Relaxed structures: P6/mmm YCu5(10-10) on Fm-3m Ir(100)

3 cells of YCu5(10-10) on 8 of Ir(100), with [0001] along [001]; the film is strained by +2.3% and −4.4% in the plane and +1.5% along its normal. The learned potential PET-MAD placed the film on the substrate, for up to three pairs of terminations. DFT then relaxed up to 6 Å on each side of the interface, with the rest of the substrate held and the rest of the film rigid, and the same atoms of each slab alone.

The interface (45 Cu, 56 Ir and 9 Y atoms), relaxed in r2SCAN+rVV10:
110
Lattice="2.71 2.71 0 -10.8402 10.8402 0 0 0 38.4" pbc="T T F"
Ir -2.705 2.704 6.697
Ir 0.005 2.704 6.697
Ir -5.415 5.414 6.697
Ir -2.705 5.414 6.697
Ir -8.125 8.124 6.697
Ir -5.415 8.124 6.697
Ir -10.835 10.834 6.697
Ir -8.125 10.835 6.697
Ir -1.352 4.062 8.522
Ir 1.358 4.062 8.522
Ir -4.062 6.772 8.522
Ir -1.352 6.772 8.522
Ir -6.772 9.482 8.522
Ir -4.062 9.482 8.522
Ir -9.482 12.192 8.522
Ir -6.772 12.192 8.522
Ir -2.709 2.709 10.45
Ir 0.001 2.709 10.45
Ir -5.419 5.419 10.45
Ir -2.709 5.419 10.45
Ir -8.129 8.129 10.45
Ir -5.419 8.129 10.45
Ir -10.839 10.839 10.45
Ir -8.129 10.839 10.45
Ir -1.355 1.355 12.381
Ir 1.355 1.355 12.381
Ir -4.065 4.065 12.381
Ir -1.355 4.065 12.381
Ir -6.775 6.775 12.381
Ir -4.065 6.775 12.381
Ir -9.485 9.485 12.381
Ir -6.775 9.485 12.381
Ir -2.696 2.696 14.267
Ir 0.009 2.701 14.302
Ir -5.434 5.434 14.267
Ir -2.71 5.42 14.265
Ir -8.141 8.141 14.323
Ir -5.429 8.139 14.302
Ir -10.83 10.829 14.323
Ir -8.13 10.84 14.336
Ir -1.34 1.34 16.235
Ir -4.065 4.065 16.151
Ir -1.367 4.077 16.188
Ir -6.791 6.79 16.235
Ir -4.053 6.763 16.188
Ir 1.344 1.366 16.266
Ir -9.485 9.485 16.315
Ir -6.764 9.474 16.266
Ir -2.749 2.749 17.996
Ir -5.382 5.382 17.996
Ir -2.71 5.42 18.021
Ir -0.055 2.765 18.113
Ir -5.365 8.075 18.114
Ir -0.019 0.019 18.153
Ir -8.112 8.111 18.154
Ir -8.13 10.84 18.211
Cu -1.78 1.779 20.006
Cu -6.352 6.352 20.005
Cu -6.776 12.196 20.057
Y -1.356 6.775 20.208
Y 1.112 1.598 20.35
Y -6.534 9.244 20.35
Cu -0.946 3.655 21.449
Cu -4.477 7.187 21.448
Cu -8.132 10.84 21.844
Cu 1.402 4.017 22.382
Cu -4.116 9.535 22.382
Cu -5.896 11.315 22.487
Cu -7.658 13.076 22.487
Cu -3.008 3.007 22.595
Cu -5.125 5.125 22.594
Cu -2.712 5.421 22.788
Cu 0.932 1.776 23.243
Cu -6.357 9.065 23.244
Y -0.926 3.637 24.546
Y -4.496 7.208 24.545
Cu 2.226 3.192 24.634
Cu -1.358 6.776 24.565
Cu -4.941 10.359 24.634
Y -8.13 10.844 24.682
Cu 0.9 1.807 26.081
Cu -2.713 5.42 26.081
Cu -6.326 9.034 26.081
Cu 1.352 4.065 26.812
Cu -0.455 5.872 26.812
Cu -2.261 7.679 26.812
Cu -4.068 9.486 26.812
Cu -5.875 11.292 26.812
Cu -7.682 13.099 26.812
Cu -0.907 3.615 27.508
Cu -4.521 7.228 27.508
Cu -8.134 10.842 27.508
Y 0.9 1.808 29.005
Cu 0.448 4.968 28.967
Y -2.714 5.421 29.005
Cu -3.166 8.582 28.967
Y -6.327 9.035 29.005
Cu -6.779 12.195 28.967
Cu -0.908 3.613 30.537
Cu -4.521 7.226 30.537
Cu -8.135 10.839 30.537
Cu 1.394 4.022 31.024
Cu -0.497 5.913 31.024
Cu -2.219 7.636 31.024
Cu -4.111 9.527 31.024
Cu -5.832 11.249 31.024
Cu -7.724 13.14 31.024
Cu 0.899 1.806 31.786
Cu -2.715 5.419 31.786
Cu -6.328 9.033 31.786

The strained slab of P6/mmm YCu5(10-10) alone (45 Cu and 9 Y atoms), relaxed in r2SCAN+rVV10:
54
Lattice="2.71 2.71 0 -10.8402 10.8402 0 0 0 25.6" pbc="T T F"
Cu 0.443 4.97 7.043
Cu -3.17 8.583 7.043
Cu -6.784 12.197 7.043
Y 0.898 1.805 7.104
Y -2.716 5.418 7.104
Y -6.329 9.032 7.104
Cu -0.91 3.613 8.468
Cu -4.523 7.226 8.468
Cu -8.137 10.839 8.468
Cu 1.363 4.05 9.166
Cu -0.474 5.887 9.167
Cu -2.25 7.663 9.166
Cu -4.087 9.5 9.167
Cu -5.864 11.277 9.166
Cu -7.701 13.114 9.167
Cu 0.896 1.807 9.939
Cu -2.717 5.42 9.939
Cu -6.331 9.034 9.939
Cu 2.251 3.162 11.378
Y -0.91 3.615 11.369
Cu -1.363 6.776 11.378
Y -4.523 7.228 11.369
Cu -4.976 10.389 11.378
Y -8.137 10.842 11.369
Cu 0.896 1.807 12.831
Cu -2.718 5.421 12.831
Cu -6.331 9.034 12.831
Cu 1.347 4.066 13.563
Cu -0.46 5.872 13.563
Cu -2.266 7.679 13.563
Cu -4.073 9.486 13.563
Cu -5.88 11.293 13.563
Cu -7.686 13.099 13.563
Cu -0.912 3.615 14.258
Cu -4.526 7.229 14.258
Cu -8.139 10.842 14.258
Cu 0.443 4.969 15.718
Cu -3.17 8.582 15.718
Cu -6.784 12.196 15.718
Y 0.895 1.808 15.756
Y -2.719 5.421 15.756
Y -6.332 9.035 15.756
Cu -0.913 3.613 17.288
Cu -4.526 7.226 17.288
Cu -8.14 10.84 17.288
Cu 1.389 4.022 17.774
Cu -0.502 5.913 17.775
Cu -2.224 7.636 17.774
Cu -4.116 9.527 17.775
Cu -5.837 11.249 17.774
Cu -7.729 13.14 17.775
Cu 0.894 1.806 18.537
Cu -2.719 5.42 18.537
Cu -6.333 9.033 18.537

The interface (45 Cu, 56 Ir and 9 Y atoms), relaxed in r2SCAN+rVV10:
110
Lattice="2.71 2.71 0 -10.8402 10.8402 0 0 0 38.4" pbc="T T F"
Ir -2.705 2.704 6.951
Ir 0.005 2.704 6.951
Ir -5.415 5.414 6.951
Ir -2.705 5.414 6.951
Ir -8.125 8.124 6.951
Ir -5.415 8.124 6.951
Ir -10.835 10.834 6.951
Ir -8.125 10.835 6.951
Ir -1.352 4.062 8.776
Ir 1.358 4.062 8.776
Ir -4.062 6.772 8.776
Ir -1.352 6.772 8.776
Ir -6.772 9.482 8.776
Ir -4.062 9.482 8.776
Ir -9.482 12.192 8.776
Ir -6.772 12.192 8.776
Ir -2.709 2.709 10.704
Ir 0.001 2.709 10.704
Ir -5.419 5.419 10.704
Ir -2.709 5.419 10.704
Ir -8.129 8.129 10.704
Ir -5.419 8.129 10.704
Ir -10.839 10.839 10.704
Ir -8.129 10.839 10.704
Ir -1.355 1.355 12.635
Ir 1.355 1.355 12.635
Ir -4.065 4.065 12.635
Ir -1.355 4.065 12.635
Ir -6.775 6.775 12.635
Ir -4.065 6.775 12.635
Ir -9.485 9.485 12.635
Ir -6.775 9.485 12.635
Ir 0 0 14.547
Ir -2.71 2.71 14.547
Ir 0.007 2.704 14.546
Ir -5.421 5.421 14.547
Ir -2.717 5.427 14.546
Ir -8.13 8.13 14.562
Ir -5.421 8.132 14.568
Ir -8.129 10.839 14.568
Ir -1.355 4.065 16.448
Ir -1.351 1.351 16.472
Ir 1.345 1.365 16.494
Ir -4.07 4.07 16.471
Ir -6.762 6.762 16.497
Ir -4.057 6.767 16.495
Ir -9.5 9.499 16.495
Ir -6.775 9.485 16.49
Ir -2.711 2.711 18.327
Ir -0.061 2.771 18.314
Ir -2.651 5.361 18.312
Ir -8.131 8.131 18.297
Ir -0.013 0.013 18.361
Ir -5.408 5.409 18.362
Ir -5.413 8.124 18.392
Ir -8.138 10.848 18.388
Cu 1.166 1.544 19.973
Cu -3.875 6.585 19.974
Cu -6.778 9.489 20.125
Cu -6.975 6.975 20.217
Cu -9.296 9.296 20.21
Cu -1.538 1.539 20.281
Cu -3.886 3.886 20.28
Cu -1.357 4.068 20.393
Cu -0.014 0.015 21.211
Cu -5.412 5.413 21.207
Cu -5.158 7.868 21.469
Cu -8.395 11.105 21.472
Cu -2.713 2.714 22.34
Y 0.334 2.378 22.749
Y -3.05 5.761 22.749
Cu -6.49 6.49 22.914
Cu -9.775 9.775 22.914
Y -6.776 9.488 22.956
Cu -1.358 4.068 24.189
Cu -4.92 7.63 24.299
Cu -8.636 11.346 24.298
Cu -0.003 0.003 25.023
Cu -1.809 1.81 25.023
Cu -3.616 3.616 25.023
Cu -5.423 5.423 25.023
Cu -7.229 7.23 25.023
Cu -9.036 9.036 25.023
Cu 0.449 2.261 25.754
Cu -3.164 5.875 25.754
Cu -6.778 9.488 25.754
Cu -0.904 0.905 27.187
Y -1.354 4.073 27.186
Cu -4.518 4.519 27.187
Y -4.968 7.686 27.186
Cu -8.131 8.132 27.187
Y -8.581 11.3 27.186
Cu 0.448 2.261 28.621
Cu -3.165 5.875 28.621
Cu -6.778 9.488 28.621
Cu -0.007 0.008 29.379
Cu -1.802 1.803 29.376
Cu -3.62 3.621 29.379
Cu -5.416 5.416 29.376
Cu -7.234 7.234 29.379
Cu -9.029 9.03 29.376
Cu -1.354 4.065 30.082
Cu -4.968 7.679 30.082
Cu -8.581 11.292 30.082
Y 0.454 2.258 31.438
Y -3.159 5.871 31.438
Y -6.772 9.485 31.438
Cu -0.004 5.422 31.515
Cu -3.617 9.035 31.515
Cu -7.23 12.649 31.515

The strained slab of P6/mmm YCu5(10-10) alone (45 Cu and 9 Y atoms), relaxed in r2SCAN+rVV10:
54
Lattice="2.71 2.71 0 -10.8402 10.8402 0 0 0 25.6" pbc="T T F"
Cu 0.445 2.263 7.064
Cu -3.168 5.877 7.064
Cu -6.782 9.49 7.064
Cu 2.671 2.747 7.785
Cu 0.931 4.488 7.786
Cu -0.943 6.361 7.786
Cu -2.683 8.102 7.786
Cu -4.556 9.975 7.785
Cu -6.297 11.715 7.786
Cu -1.361 4.069 8.256
Cu -4.975 7.683 8.258
Cu -8.588 11.296 8.258
Y 0.446 2.264 9.823
Y -3.167 5.878 9.822
Y -6.781 9.491 9.822
Cu -0.007 5.425 9.863
Cu -3.62 9.038 9.863
Cu -7.233 12.652 9.863
Cu -1.362 4.07 11.324
Cu -4.975 7.683 11.324
Cu -8.589 11.297 11.324
Cu 2.704 2.715 12.042
Cu 0.897 4.522 12.042
Cu -0.91 6.329 12.042
Cu -2.716 8.135 12.042
Cu -4.523 9.942 12.042
Cu -6.33 11.749 12.042
Cu 0.445 2.264 12.773
Cu -3.168 5.877 12.773
Cu -6.782 9.49 12.773
Cu 1.802 3.618 14.206
Y -1.358 4.075 14.205
Cu -1.811 7.231 14.206
Y -4.971 7.688 14.205
Cu -5.425 10.844 14.206
Y -8.585 11.302 14.205
Cu 0.445 2.264 15.64
Cu -3.169 5.877 15.64
Cu -6.782 9.491 15.64
Cu 2.699 2.72 16.398
Cu 0.904 4.515 16.395
Cu -0.914 6.333 16.398
Cu -2.709 8.129 16.395
Cu -4.527 9.947 16.398
Cu -6.323 11.742 16.395
Cu -1.358 4.068 17.101
Cu -4.972 7.681 17.101
Cu -8.585 11.294 17.101
Y 0.451 2.26 18.457
Cu -0.007 5.424 18.534
Y -3.163 5.874 18.457
Cu -3.621 9.037 18.534
Y -6.776 9.487 18.457
Cu -7.234 12.651 18.534
